Relaxed structures from a DFT study of interstitial H near the interface of amorphous SiO2 on amorphous InGaZnO4

They can include metastable forms and reference structures, such as a clean host or a free molecule. Learned potentials proposed many of the starting structures, and made any amorphous part.

A periodic cell (Ga20HIn20O150Si35Zn20, charge +1), relaxed in r2SCAN:
246
Lattice="11 0 0 0 11 0 0 0 26.3236" pbc="T T T"
O 4.764 10.286 0.014
Si 9.282 10.047 0.127
O 7.595 9.947 0.166
O 6.744 1.887 0.417
O 1.504 7.435 0.519
O 9.714 0.494 0.591
O 4.663 3.741 0.565
Zn 0.511 5.685 0.591
Ga 6.272 0.152 0.727
Zn 8.853 2.133 0.654
O 2.197 2.503 0.732
O 2.121 10.428 0.802
In 5.39 5.783 0.921
O 9.359 5.795 1.107
O 6.645 7.441 1.131
O 9.937 8.909 1.126
H 9.102 4.958 1.608
Ga 0.896 8.64 1.949
Zn 3.032 3.854 2.001
In 8.563 7.564 1.972
In 1.907 0.972 2.189
O 9.058 3.377 2.173
O 1.052 4.718 2.211
O 6.046 10.773 2.485
O 4.311 5.385 2.678
Zn 4.628 9.358 2.747
O 2.672 8.411 2.846
Ga 10.739 3.57 2.935
O 6.002 2.846 3.148
O 10.856 7.395 3.067
O 0.707 10.18 3.131
O 0.39 1.926 3.254
O 3.507 10.898 3.326
O 3.105 2.505 3.448
Zn 7.867 2.53 3.491
O 8.142 8.571 3.721
Ga 5.583 4.517 3.794
Zn 3.659 6.966 3.756
O 7.06 5.631 3.888
Zn 7.404 10.322 3.877
In 5.031 1.202 4.002
Zn 0.761 5.899 4.001
O 8.559 0.862 4.214
Ga 2.23 9.825 4.159
O 5.134 8.185 4.261
O 10.371 4.484 4.541
In 10.635 0.588 4.679
In 9.947 8.179 4.814
O 2.423 6.108 4.935
Zn 6.826 7.394 4.925
Ga 2.575 2.195 5.205
O 6.146 10.879 5.272
O 1.751 0.546 5.377
O 4.789 4.593 5.45
In 8.398 4.932 5.43
O 7.295 3.145 5.551
O 2.672 8.995 5.705
O 10.618 9.819 5.776
O 4.282 1.893 5.91
O 8.596 6.948 5.862
Zn 5.023 9.304 5.981
O 0.205 6.976 6.082
O 10.116 1.843 6.322
O 1.878 3.557 6.272
Ga 3.175 4.978 6.298
In 7.937 1.249 6.377
Zn 10.886 3.633 6.417
Ga 1.901 7.526 6.53
Ga 5.638 3.506 6.745
O 6.223 7.934 6.942
O 9.463 4.769 7.305
In 2.009 10.477 7.258
O 3.033 6.391 7.446
O 8.199 10.475 7.412
Ga 10.027 6.614 7.52
O 6.148 1.827 7.611
O 6.623 4.91 7.633
O 4.248 10.14 7.579
Ga 4.519 0.959 7.675
Zn 10.062 9.81 7.658
O 4.015 3.905 7.896
Ga 7.528 8.827 7.889
O 2.747 1.274 8.158
O 1.56 8.607 8.161
O 9.227 8.11 8.279
Zn 10.356 1.638 8.38
Zn 5.677 6.605 8.382
O 8.495 2.22 8.456
Ga 2.4 3.035 8.451
O 0.334 10.989 8.469
Ga 7.962 4.028 8.623
O 0.553 3.252 8.722
O 0.385 6.139 8.77
Ga 6.814 1.475 9.425
In 2.293 6.967 9.408
O 4.356 7.633 9.49
O 6.855 9.111 9.593
O 5.026 0.721 9.681
Ga 10.78 4.67 9.669
In 4.768 9.612 9.765
O 6.621 3.308 9.923
Zn 4.835 4.107 9.859
O 8.947 4.919 9.927
Zn 0.927 9.663 10.004
O 3.122 3.037 10.238
O 6.281 6.109 10.416
O 3.488 5.557 10.578
O 2.842 10.128 10.735
O 10.306 10.355 10.845
O 7.667 0.703 10.856
In 8.362 9.636 10.924
In 3.142 1.133 10.99
O 1.385 8.012 11.081
Ga 7.926 5.857 11.221
O 0.538 4.981 11.325
Ga 4.78 6.736 11.323
O 9.765 2.538 11.405
Zn 2.364 4.273 11.534
O 8.958 7.316 11.659
Ga 10.57 0.916 11.827
In 7.735 2.659 11.83
O 1.269 1.621 11.959
O 4.766 8.516 12.028
O 5.698 2.516 12.341
In 0.139 6.921 12.35
Zn 10.562 3.853 12.613
O 7.605 4.652 12.581
In 2.697 8.943 12.733
O 7.579 9.487 12.845
O 3.597 1.117 13.062
O 4.571 5.735 13.073
O 9.918 0.074 13.403
O 2.188 6.878 13.383
Si 5.104 1.546 13.536
O 2.457 4.18 13.459
Ga 5.754 9.207 13.527
O 10.232 5.517 13.642
Zn 8.51 7.9 13.559
O 5.927 0.144 13.651
O 10.406 8.409 13.685
O 1.365 10.185 13.74
Zn 7.905 0.212 13.758
In 5.957 4.233 13.9
Si 3.117 5.636 13.893
In 1.893 2.046 13.99
O 8.209 2.117 14.009
O 10.849 2.7 14.137
Si 10.832 9.906 14.134
O 6.626 7.751 14.385
O 4.072 9.223 14.502
O 5.1 2.544 14.78
Si 9.458 2.568 14.973
Si 9.752 5.474 15.188
O 8.645 6.669 15.4
O 9.083 4.047 15.532
O 6.355 5.304 15.544
O 3.421 5.658 15.482
Si 6.989 6.742 15.618
O 10.369 10.048 15.698
O 2.105 2.047 15.967
O 0.028 5.712 16.135
Si 4.043 9.704 16.07
O 9.715 1.569 16.213
O 5.374 10.6 16.263
O 7.892 10.78 16.44
O 2.733 10.539 16.486
Si 9.498 0.025 16.642
Si 3.588 5.127 17.009
O 6.638 7.428 17.035
Si 2.464 1.023 17.129
O 4.394 3.751 17.064
O 4.201 8.474 17.093
Si 6.508 0.194 17.225
O 6.312 1.792 17.384
O 2.088 4.958 17.625
Si 0.577 5.53 17.63
Si 4.962 2.533 17.928
Si 5.246 7.515 17.865
O 3.784 1.425 18.001
O 4.445 6.123 17.966
O 1.257 0.954 18.205
O 9.91 10.781 18.176
O 0.571 7.013 18.289
O 10.588 4.569 18.494
O 6.471 10.538 18.708
Si 10.911 0.728 19.036
O 10.066 2.089 19.292
O 5.722 8.085 19.318
O 5.36 3.092 19.41
O 2.608 8.125 19.607
Si 1.163 7.398 19.726
Si 10.342 3.598 19.758
Si 5.871 9.613 19.88
O 4.353 9.987 20.33
O 3.12 4.004 20.425
O 0.274 0.052 20.451
O 0.175 8.412 20.509
O 1.359 6.047 20.585
O 0.646 3.536 20.701
Si 4.703 3.855 20.652
O 9.117 4.144 20.709
O 5.252 5.373 20.857
Si 3.339 8.852 20.862
Si 1.783 4.584 21.089
O 6.739 9.767 21.231
Si 0.618 9.75 21.323
O 2.189 9.612 21.708
O 4.058 7.686 21.755
O 4.969 3.031 22.023
Si 5.016 6.423 22.059
Si 8.828 3.975 22.283
O 6.495 6.96 22.403
O 7.548 3.044 22.556
O 1.944 4.708 22.691
O 10.84 9.853 22.718
O 6.066 0.828 22.843
Si 6.754 10.363 22.753
O 8.922 8.064 22.855
Si 6.107 2.424 22.983
O 10.159 3.447 23.037
O 8.541 5.42 23.07
O 8.33 10.628 23.081
Si 7.857 6.925 23.213
O 4.393 5.589 23.34
Si 9.446 9.518 23.404
O 6.107 9.35 23.815
Si 2.95 5.05 23.889
O 5.785 2.859 24.519
Si 10.574 3.42 24.602
O 0.76 2.368 24.85
O 3.002 3.685 24.783
O 2.357 6.304 24.751
O 7.591 6.958 24.833
O 9.71 9.496 24.991
O 2.998 0.91 25.112
O 2.813 9.057 25.083
O 10.846 4.942 25.213
Si 2.284 2.364 25.435
O 9.152 3.122 25.361
In 8.652 5.232 25.469
In 6.146 8.467 25.633
Si 2.729 7.551 25.721
Si 3.153 10.46 25.881
Si 5.962 3.193 26.087
O 4.285 7.275 26.214
O 6.894 4.538 26.303

A periodic cell (Ga20HIn20O150Si35Zn20, charge +1), relaxed in r2SCAN:
246
Lattice="11 0 0 0 11 0 0 0 26.3236" pbc="T T T"
Si 9.35 9.998 0.07
O 7.664 9.925 0.19
O 9.872 0.469 0.287
O 6.808 1.824 0.403
O 4.878 3.909 0.402
O 7.292 4.383 0.388
Zn 8.998 2.047 0.533
O 1.541 7.523 0.514
Zn 0.473 5.831 0.577
Ga 6.317 0.106 0.746
O 2.342 2.617 0.76
O 2.22 10.539 0.813
O 9.554 6.023 0.922
In 5.354 5.848 0.988
O 6.684 7.406 1.093
H 7.902 4.068 1.17
O 10.014 9.009 1.192
In 8.655 7.534 1.91
Ga 0.87 8.685 1.96
O 8.871 3.268 2.076
In 1.886 1.058 2.186
Zn 2.783 3.981 2.165
O 0.924 4.761 2.216
O 6.007 10.745 2.492
O 4.189 5.372 2.673
Zn 4.543 9.381 2.735
Ga 10.539 3.635 2.831
O 2.649 8.461 2.857
O 0.236 1.975 3.114
O 5.89 2.813 3.114
O 10.869 7.45 3.109
O 0.706 10.261 3.108
O 3.472 10.944 3.365
Zn 7.757 2.466 3.473
O 2.984 2.554 3.503
O 8.101 8.529 3.641
Ga 5.46 4.473 3.785
Zn 3.575 6.992 3.786
O 6.931 5.58 3.864
Zn 7.361 10.266 3.868
In 5.003 1.177 4.045
Zn 0.663 5.891 4.009
O 8.495 0.826 4.192
Ga 2.182 9.877 4.176
O 5.073 8.189 4.26
O 10.225 4.486 4.484
In 10.586 0.618 4.607
Zn 6.769 7.38 4.834
In 9.865 8.176 4.818
O 2.343 6.092 4.932
Ga 2.525 2.2 5.255
O 6.127 10.851 5.288
O 1.677 0.565 5.388
In 8.269 4.923 5.432
O 7.209 3.101 5.519
O 4.699 4.559 5.45
O 2.591 9.001 5.707
O 10.527 9.846 5.729
O 8.489 6.942 5.814
O 4.235 1.878 5.932
Zn 4.993 9.281 6.001
O 0.129 6.97 6.086
O 10.059 1.841 6.282
O 1.799 3.562 6.304
Zn 10.801 3.636 6.339
Ga 3.102 4.977 6.309
In 7.888 1.22 6.361
Ga 1.826 7.527 6.53
Ga 5.566 3.476 6.742
O 6.17 7.925 6.964
O 9.41 4.763 7.274
In 1.96 10.473 7.265
O 2.98 6.405 7.436
O 8.145 10.473 7.445
Ga 9.991 6.585 7.538
O 6.102 1.809 7.614
O 6.584 4.883 7.598
Zn 10.013 9.807 7.622
O 4.195 10.123 7.586
Ga 4.476 0.937 7.71
O 3.958 3.904 7.904
Ga 7.483 8.813 7.897
O 2.702 1.267 8.163
O 9.189 8.094 8.249
O 1.5 8.598 8.169
Zn 10.32 1.638 8.345
O 8.457 2.214 8.434
Zn 5.645 6.591 8.377
Ga 2.349 3.026 8.472
O 0.278 10.979 8.455
Ga 7.921 4.017 8.61
O 0.51 3.219 8.764
O 0.352 6.108 8.772
Ga 6.789 1.468 9.414
In 2.259 6.953 9.408
O 4.319 7.62 9.496
O 6.83 9.094 9.612
O 4.996 0.705 9.69
Ga 10.747 4.644 9.687
In 4.742 9.595 9.781
O 6.589 3.301 9.915
Zn 4.8 4.09 9.866
O 8.913 4.914 9.907
Zn 0.89 9.649 10.002
O 3.095 3.02 10.251
O 6.257 6.099 10.399
O 3.458 5.542 10.581
O 2.813 10.118 10.742
O 7.642 0.705 10.845
In 8.338 9.651 10.927
O 10.289 10.356 10.86
In 3.111 1.121 11.013
O 1.363 7.999 11.081
Ga 7.902 5.853 11.21
O 0.513 4.973 11.333
Ga 4.757 6.725 11.314
O 9.741 2.534 11.415
Zn 2.338 4.259 11.546
O 8.938 7.307 11.655
Ga 10.556 0.918 11.841
In 7.71 2.648 11.832
O 1.251 1.628 11.984
O 4.758 8.511 12.023
O 5.677 2.518 12.343
In 0.122 6.914 12.352
Zn 10.534 3.849 12.623
O 7.589 4.646 12.571
In 2.688 8.93 12.733
O 7.573 9.497 12.854
O 3.579 1.119 13.082
O 4.568 5.732 13.063
O 9.907 0.074 13.417
O 2.184 6.873 13.389
Si 5.09 1.55 13.541
O 2.453 4.179 13.472
Ga 5.752 9.206 13.523
O 5.917 0.15 13.649
O 10.213 5.516 13.644
Zn 8.501 7.899 13.551
O 10.394 8.407 13.683
O 1.36 10.176 13.73
Zn 7.895 0.21 13.81
In 5.954 4.237 13.907
Si 3.12 5.635 13.895
In 1.885 2.056 14.02
O 8.201 2.123 14.027
O 10.841 2.707 14.148
Si 10.829 9.902 14.131
O 6.631 7.75 14.389
O 4.075 9.216 14.498
O 5.085 2.552 14.783
Si 9.453 2.574 14.989
Si 9.76 5.479 15.197
O 8.658 6.676 15.418
O 6.369 5.309 15.548
O 3.458 5.654 15.477
O 9.087 4.055 15.552
Si 7.003 6.747 15.626
O 10.392 10.046 15.701
O 2.069 2.039 16.005
O 0.059 5.711 16.115
Si 4.056 9.705 16.065
O 9.723 1.572 16.224
O 5.391 10.597 16.252
O 7.907 10.779 16.399
O 2.75 10.542 16.476
Si 9.512 0.023 16.635
Si 3.631 5.131 17.008
O 6.658 7.438 17.042
O 4.443 3.76 17.087
O 4.221 8.482 17.094
Si 6.53 0.194 17.203
Si 2.47 1.009 17.15
O 6.333 1.79 17.358
O 2.129 4.942 17.606
Si 0.619 5.511 17.607
Si 4.992 2.523 17.934
Si 5.269 7.534 17.875
O 3.802 1.427 17.996
O 4.468 6.141 17.967
O 9.903 10.768 18.17
O 1.288 0.883 18.253
O 0.608 6.985 18.285
O 10.637 4.525 18.443
O 6.516 10.55 18.691
Si 10.918 0.677 19.056
O 10.112 2.061 19.309
O 5.747 8.121 19.324
O 5.415 3.042 19.424
O 2.638 8.183 19.554
Si 10.407 3.58 19.727
Si 1.25 7.358 19.704
Si 5.896 9.656 19.878
O 4.372 10.04 20.297
O 1.588 5.992 20.49
O 0.214 10.954 20.464
O 3.185 3.798 20.552
O 0.24 8.298 20.554
O 0.71 3.531 20.666
Si 4.783 3.8 20.684
O 9.213 4.17 20.681
O 5.193 5.37 20.781
Si 3.365 8.896 20.821
Si 1.87 4.532 21.095
O 6.741 9.861 21.24
Si 0.629 9.672 21.337
O 4.095 7.726 21.696
O 2.213 9.628 21.687
Si 5.02 6.436 21.98
O 5.198 3.06 22.067
Si 8.965 3.93 22.253
O 6.53 6.918 22.268
O 7.784 2.867 22.459
O 1.96 4.752 22.695
O 10.869 9.724 22.747
O 8.921 7.945 22.84
Si 6.799 10.358 22.796
O 6.166 0.841 23.045
Si 6.332 2.44 23.018
O 10.314 3.458 23.003
O 8.548 5.331 23.049
O 8.388 10.533 23.117
Si 7.829 6.818 23.163
O 4.416 5.638 23.284
Si 9.465 9.376 23.409
O 6.134 9.288 23.789
Si 2.982 5.129 23.875
O 6.193 3.098 24.518
Si 10.713 3.467 24.574
O 2.414 6.41 24.711
O 3.095 3.772 24.775
O 7.471 6.804 24.767
O 0.88 2.405 24.88
O 9.688 9.245 25
O 3.136 1.01 25.139
O 0.01 4.985 25.132
O 2.844 9.148 25.079
O 9.284 3.19 25.338
Si 2.403 2.457 25.461
In 8.839 5.328 25.47
In 6.176 8.44 25.617
Si 2.753 7.639 25.712
Si 3.23 10.538 25.881
Si 6.184 3.21 26.122
O 4.292 7.347 26.246
O 4.836 10.288 26.301

A periodic cell (Ga20HIn20O150Si35Zn20, charge +1), relaxed in r2SCAN:
246
Lattice="11 0 0 0 11 0 0 0 26.3236" pbc="T T T"
O 6.919 4.527 0.035
O 4.741 10.288 0.041
Si 9.29 10.04 0.136
O 7.599 9.959 0.164
O 6.731 1.882 0.408
Zn 8.788 2.062 0.504
O 1.512 7.452 0.517
O 9.729 0.493 0.592
O 4.659 3.755 0.561
Zn 0.402 5.768 0.634
Ga 6.26 0.142 0.728
O 2.197 2.507 0.735
O 2.092 10.422 0.803
In 5.394 5.797 0.92
O 9.427 5.822 1.099
O 6.637 7.459 1.14
O 9.961 8.938 1.151
H 8.798 4.25 1.864
In 8.608 7.504 1.934
Ga 0.915 8.678 1.92
Zn 3.024 3.868 1.989
In 1.896 0.983 2.187
O 9.035 3.337 2.168
O 1.08 4.741 2.218
O 6.053 10.774 2.491
O 4.311 5.392 2.678
Zn 4.629 9.351 2.718
O 2.711 8.43 2.831
Ga 10.795 3.61 2.939
O 5.983 2.839 3.141
O 10.927 7.429 3.079
O 0.728 10.201 3.138
O 0.311 1.918 3.182
O 3.513 10.91 3.315
O 3.067 2.517 3.452
Zn 7.809 2.478 3.575
O 8.16 8.541 3.678
Ga 5.566 4.514 3.789
Zn 3.671 6.977 3.754
O 7.062 5.596 3.89
Zn 7.416 10.286 3.858
In 5.032 1.182 4.006
Zn 0.786 5.923 3.997
Ga 2.25 9.824 4.148
O 8.57 0.836 4.202
O 5.15 8.195 4.264
O 10.358 4.493 4.525
In 10.647 0.588 4.668
In 9.957 8.177 4.795
O 2.442 6.121 4.945
Zn 6.845 7.394 4.886
Ga 2.588 2.202 5.218
O 6.179 10.875 5.273
O 1.75 0.562 5.375
O 7.309 3.117 5.544
O 4.789 4.576 5.452
In 8.379 4.934 5.457
O 2.666 9.003 5.702
O 10.593 9.824 5.773
O 4.296 1.887 5.91
O 8.598 6.955 5.851
Zn 5.05 9.297 5.986
O 0.212 6.977 6.08
O 10.117 1.842 6.311
O 1.881 3.565 6.279
Ga 3.182 4.981 6.304
In 7.942 1.217 6.384
Zn 10.887 3.632 6.406
Ga 1.911 7.524 6.527
Ga 5.633 3.486 6.746
O 6.231 7.921 6.952
O 9.477 4.767 7.301
In 2.011 10.476 7.251
O 3.047 6.396 7.451
Ga 10.043 6.612 7.518
O 8.197 10.468 7.455
O 6.154 1.815 7.612
O 6.642 4.891 7.61
O 4.255 10.13 7.576
Ga 4.526 0.946 7.688
Zn 10.066 9.799 7.659
O 4.023 3.902 7.901
Ga 7.534 8.808 7.904
O 2.753 1.272 8.15
O 1.564 8.604 8.16
O 9.236 8.097 8.284
Zn 10.365 1.634 8.372
Zn 5.674 6.596 8.377
O 8.503 2.211 8.454
Ga 2.406 3.031 8.457
O 0.34 10.985 8.464
Ga 7.965 4.014 8.626
O 0.559 3.243 8.729
O 0.395 6.129 8.769
Ga 6.825 1.462 9.425
In 2.295 6.965 9.41
O 4.357 7.626 9.498
O 6.859 9.086 9.61
O 5.033 0.71 9.681
Ga 10.783 4.663 9.669
In 4.775 9.601 9.774
O 6.627 3.296 9.92
Zn 4.842 4.101 9.873
O 8.949 4.915 9.922
Zn 0.931 9.659 10.003
O 3.129 3.028 10.243
O 6.273 6.084 10.409
O 3.483 5.549 10.581
O 2.846 10.122 10.737
O 10.309 10.35 10.843
O 7.669 0.693 10.86
In 8.367 9.627 10.935
In 3.142 1.126 10.999
O 1.384 8.007 11.082
Ga 7.923 5.847 11.217
O 0.536 4.974 11.326
Ga 4.778 6.727 11.323
O 9.762 2.532 11.406
Zn 2.362 4.264 11.536
O 8.951 7.308 11.66
Ga 10.57 0.912 11.827
In 7.732 2.647 11.836
O 1.268 1.617 11.961
O 4.767 8.507 12.031
O 5.692 2.508 12.337
In 0.139 6.915 12.351
Zn 10.557 3.848 12.614
O 7.601 4.644 12.578
In 2.697 8.936 12.737
O 7.581 9.479 12.855
O 3.594 1.111 13.069
O 4.57 5.727 13.073
O 9.916 0.067 13.4
O 2.188 6.871 13.383
Si 5.103 1.54 13.537
O 2.456 4.174 13.461
Ga 5.754 9.2 13.532
O 5.925 0.138 13.649
O 10.227 5.513 13.642
Zn 8.508 7.888 13.563
O 10.404 8.403 13.682
O 1.363 10.179 13.741
Zn 7.903 0.203 13.773
In 5.957 4.229 13.904
Si 3.117 5.63 13.896
In 1.89 2.042 13.995
O 8.206 2.109 14.011
O 10.845 2.695 14.137
Si 10.829 9.9 14.133
O 6.621 7.742 14.39
O 4.07 9.216 14.504
O 5.103 2.539 14.78
Si 9.456 2.562 14.976
Si 9.751 5.469 15.189
O 8.644 6.664 15.402
O 9.079 4.042 15.531
O 6.357 5.297 15.549
O 3.423 5.654 15.483
Si 6.988 6.736 15.624
O 10.363 10.041 15.695
O 2.1 2.041 15.972
O 0.028 5.705 16.133
Si 4.041 9.699 16.073
O 9.714 1.562 16.213
O 5.372 10.596 16.262
O 7.888 10.776 16.439
O 2.731 10.534 16.487
Si 9.495 0.018 16.643
Si 3.587 5.123 17.012
O 6.638 7.422 17.041
Si 2.46 1.016 17.133
O 4.391 3.746 17.065
O 4.202 8.47 17.096
Si 6.504 0.189 17.228
O 6.308 1.788 17.383
O 2.087 4.957 17.625
Si 0.574 5.524 17.631
Si 4.959 2.529 17.931
Si 5.246 7.512 17.872
O 3.782 1.42 18.003
O 4.446 6.12 17.968
O 1.253 0.944 18.208
O 9.906 10.773 18.176
O 0.56 7.007 18.29
O 10.586 4.558 18.488
O 6.464 10.535 18.711
Si 10.905 0.721 19.039
O 10.061 2.082 19.29
O 5.72 8.085 19.324
O 5.359 3.088 19.41
O 2.596 8.123 19.605
Si 1.153 7.391 19.727
Si 10.338 3.591 19.757
Si 5.862 9.614 19.888
O 4.34 9.983 20.328
O 3.12 3.997 20.423
O 0.263 0.042 20.453
O 0.163 8.401 20.514
O 1.355 6.037 20.58
O 0.648 3.525 20.692
Si 4.703 3.854 20.652
O 9.118 4.142 20.706
O 5.248 5.373 20.85
Si 3.327 8.848 20.863
Si 1.781 4.575 21.086
O 6.724 9.781 21.242
Si 0.605 9.74 21.327
O 2.177 9.604 21.711
O 4.047 7.68 21.751
O 4.973 3.033 22.023
Si 5.011 6.421 22.055
Si 8.829 3.979 22.283
O 6.486 6.967 22.396
O 7.556 3.035 22.546
O 1.94 4.7 22.688
O 10.824 9.845 22.72
Si 6.74 10.368 22.767
O 6.062 0.837 22.869
O 8.907 8.056 22.87
Si 6.113 2.435 22.986
O 10.163 3.449 23.028
O 8.534 5.418 23.06
O 8.317 10.619 23.103
Si 7.844 6.908 23.215
O 4.39 5.581 23.332
Si 9.434 9.506 23.415
O 6.077 9.361 23.826
Si 2.943 5.053 23.885
O 5.8 2.893 24.519
Si 10.584 3.46 24.592
O 2.36 6.321 24.728
O 2.998 3.689 24.783
O 7.554 6.943 24.829
O 0.748 2.38 24.855
O 9.709 9.482 25.002
O 2.983 0.913 25.122
O 2.811 9.064 25.08
O 10.875 4.967 25.19
Si 2.272 2.372 25.436
O 9.157 3.172 25.356
In 8.688 5.294 25.553
In 6.145 8.46 25.632
Si 2.726 7.553 25.712
Si 3.135 10.46 25.886
Si 5.962 3.212 26.089
O 4.282 7.276 26.207

A periodic cell (Ga20HIn20O150Si35Zn20, charge +1), relaxed in r2SCAN:
246
Lattice="11 0 0 0 11 0 0 0 26.3236" pbc="T T T"
O 6.858 4.527 0.025
O 4.734 10.275 0.043
Si 9.322 10.124 0.112
O 7.631 9.931 0.196
O 6.696 1.863 0.397
O 9.712 0.592 0.527
O 1.514 7.463 0.491
Zn 8.78 2.191 0.647
O 4.622 3.719 0.57
Zn 0.362 5.809 0.622
Ga 6.272 0.124 0.735
O 2.145 2.484 0.73
O 2.08 10.406 0.8
In 5.327 5.782 0.872
O 9.437 6.051 1.01
O 6.51 7.502 1.153
O 10.022 9.055 1.151
In 8.527 7.691 1.761
Ga 0.936 8.712 1.874
Zn 2.902 3.862 1.963
In 1.881 0.98 2.195
O 8.937 3.293 2.25
O 0.989 4.701 2.187
O 6.058 10.695 2.488
O 4.254 5.346 2.647
Zn 4.637 9.294 2.658
H 7.653 4.872 2.838
O 2.774 8.418 2.799
Ga 10.636 3.576 2.887
O 5.968 2.66 3.141
O 0.045 7.456 3.073
O 0.762 10.211 3.135
O 0.373 1.956 3.271
O 3.504 10.896 3.288
Zn 7.838 2.39 3.538
O 3.104 2.555 3.467
O 7.09 5.258 3.542
O 8.182 8.565 3.6
Ga 5.41 4.299 3.683
Zn 3.655 6.932 3.738
Zn 0.801 5.858 3.9
Zn 7.413 10.276 3.879
In 5.027 1.068 4.051
Ga 2.272 9.788 4.131
O 8.564 0.778 4.302
O 5.155 8.113 4.258
O 10.357 4.484 4.529
In 10.67 0.561 4.672
In 9.958 8.108 4.729
O 2.418 6.087 4.936
Zn 6.843 7.534 4.892
Ga 2.586 2.188 5.203
O 6.14 10.761 5.302
O 1.781 0.533 5.397
O 4.859 4.609 5.405
In 8.4 4.863 5.443
O 7.307 3.098 5.545
O 8.466 6.873 5.61
O 2.695 8.963 5.687
O 10.576 9.766 5.723
O 4.306 1.887 5.918
Zn 4.985 9.236 6.013
O 0.163 6.95 6.098
O 10.158 1.835 6.321
O 1.915 3.549 6.308
Ga 3.225 4.973 6.285
In 7.994 1.221 6.42
Zn 10.914 3.632 6.361
Ga 1.888 7.487 6.489
Ga 5.664 3.474 6.725
O 6.241 7.94 6.986
O 9.497 4.776 7.294
In 2.04 10.452 7.261
O 3.05 6.388 7.425
O 8.238 10.476 7.501
O 6.179 1.795 7.609
O 6.668 4.885 7.6
Ga 10.131 6.557 7.605
Zn 10.1 9.744 7.611
O 4.242 10.12 7.604
Ga 4.542 0.937 7.693
O 4.061 3.905 7.868
Ga 7.538 8.833 7.93
O 1.543 8.567 8.128
O 2.77 1.263 8.176
O 9.226 8.041 8.193
Zn 10.399 1.613 8.366
Ga 2.422 3.035 8.418
Zn 5.722 6.591 8.391
O 0.349 10.945 8.448
O 8.532 2.218 8.458
Ga 7.99 4.021 8.626
O 0.577 3.213 8.748
O 0.449 6.073 8.825
Ga 6.844 1.469 9.427
In 2.332 6.972 9.396
O 4.384 7.631 9.49
O 6.888 9.094 9.642
O 5.056 0.71 9.686
Ga 10.809 4.601 9.722
In 4.796 9.604 9.802
O 6.647 3.305 9.913
Zn 4.861 4.101 9.856
O 8.977 4.931 9.916
Zn 0.936 9.664 10.005
O 3.147 3.045 10.214
O 6.302 6.1 10.404
O 3.515 5.554 10.573
O 2.853 10.13 10.732
O 10.325 10.378 10.841
O 7.689 0.716 10.87
In 3.141 1.14 10.965
In 8.384 9.661 10.966
O 1.399 8.014 11.07
Ga 7.949 5.861 11.217
Ga 4.801 6.732 11.323
O 9.783 2.568 11.404
O 0.565 4.97 11.359
Zn 2.397 4.268 11.531
O 8.973 7.324 11.659
Ga 10.582 0.939 11.826
In 7.75 2.665 11.841
O 1.282 1.641 11.951
O 4.784 8.521 12.023
O 5.709 2.527 12.331
In 0.158 6.924 12.348
Zn 10.58 3.863 12.645
O 7.614 4.661 12.577
In 2.706 8.952 12.732
O 7.601 9.491 12.883
O 3.606 1.121 13.037
O 4.585 5.741 13.071
O 9.923 0.086 13.392
O 2.202 6.883 13.377
Si 5.11 1.55 13.519
O 2.477 4.182 13.457
Ga 5.764 9.209 13.534
O 5.932 0.148 13.637
O 10.23 5.535 13.645
Zn 8.526 7.891 13.57
O 10.422 8.421 13.673
O 1.372 10.204 13.733
Zn 7.907 0.216 13.807
In 5.964 4.234 13.901
Si 3.13 5.641 13.893
In 1.911 2.043 13.987
O 8.217 2.124 14.013
O 10.86 2.698 14.148
Si 10.838 9.92 14.124
O 6.618 7.738 14.379
O 4.073 9.226 14.497
O 5.099 2.544 14.767
Si 9.466 2.574 14.981
Si 9.755 5.484 15.192
O 8.646 6.68 15.401
O 9.087 4.055 15.53
O 6.37 5.296 15.547
O 3.43 5.664 15.48
Si 6.987 6.741 15.619
O 10.364 10.056 15.685
O 2.112 2.047 15.962
O 0.032 5.716 16.132
Si 4.041 9.704 16.069
O 9.714 1.573 16.219
O 5.375 10.599 16.252
O 7.888 10.788 16.424
O 2.732 10.54 16.483
Si 9.496 0.027 16.64
Si 3.586 5.125 17.009
O 6.633 7.43 17.032
Si 2.46 1.024 17.129
O 4.392 3.748 17.056
O 4.199 8.473 17.09
Si 6.502 0.193 17.222
O 6.304 1.791 17.38
O 2.084 4.954 17.616
Si 0.573 5.524 17.632
Si 4.957 2.535 17.931
Si 5.242 7.515 17.868
O 3.779 1.426 18.004
O 4.444 6.122 17.963
O 1.242 0.957 18.192
O 9.903 10.774 18.171
O 0.565 7.008 18.287
O 10.578 4.56 18.483
O 6.462 10.532 18.701
Si 10.9 0.729 19.032
O 10.044 2.084 19.28
O 5.719 8.085 19.318
O 5.36 3.101 19.406
O 2.599 8.111 19.61
Si 1.151 7.388 19.728
Si 10.325 3.592 19.754
Si 5.859 9.614 19.882
O 4.337 9.979 20.323
O 0.268 0.049 20.441
O 3.113 4.012 20.389
O 0.16 8.407 20.499
Si 4.693 3.863 20.646
O 1.336 6.033 20.582
O 0.643 3.512 20.672
O 9.114 4.148 20.709
O 5.242 5.378 20.86
Si 3.325 8.845 20.866
Si 1.772 4.566 21.069
O 6.724 9.781 21.232
Si 0.601 9.745 21.316
O 2.171 9.607 21.704
O 4.043 7.683 21.762
O 4.94 3.033 22.015
Si 5 6.418 22.073
Si 8.812 3.987 22.288
O 6.47 6.965 22.43
O 7.522 3.059 22.532
O 1.933 4.664 22.668
O 10.81 9.846 22.7
O 6.053 0.847 22.839
Si 6.733 10.381 22.754
O 8.888 8.06 22.9
Si 6.089 2.444 22.977
O 10.137 3.434 23.031
O 8.527 5.424 23.069
O 8.308 10.627 23.095
Si 7.832 6.903 23.247
O 4.364 5.573 23.338
Si 9.426 9.516 23.412
O 6.058 9.387 23.817
Si 2.908 5.048 23.876
O 5.762 2.886 24.51
Si 10.543 3.432 24.602
O 2.302 6.34 24.668
O 0.718 2.351 24.838
O 2.952 3.702 24.802
O 7.528 6.938 24.858
O 9.726 9.523 24.993
O 2.973 0.914 25.128
O 2.8 9.076 25.052
O 10.859 4.926 25.21
Si 2.233 2.365 25.43
O 9.108 3.153 25.354
In 8.665 5.259 25.607
In 6.098 8.461 25.603
Si 2.695 7.556 25.66
Si 3.127 10.458 25.881
Si 5.926 3.186 26.086
O 4.249 7.249 26.132
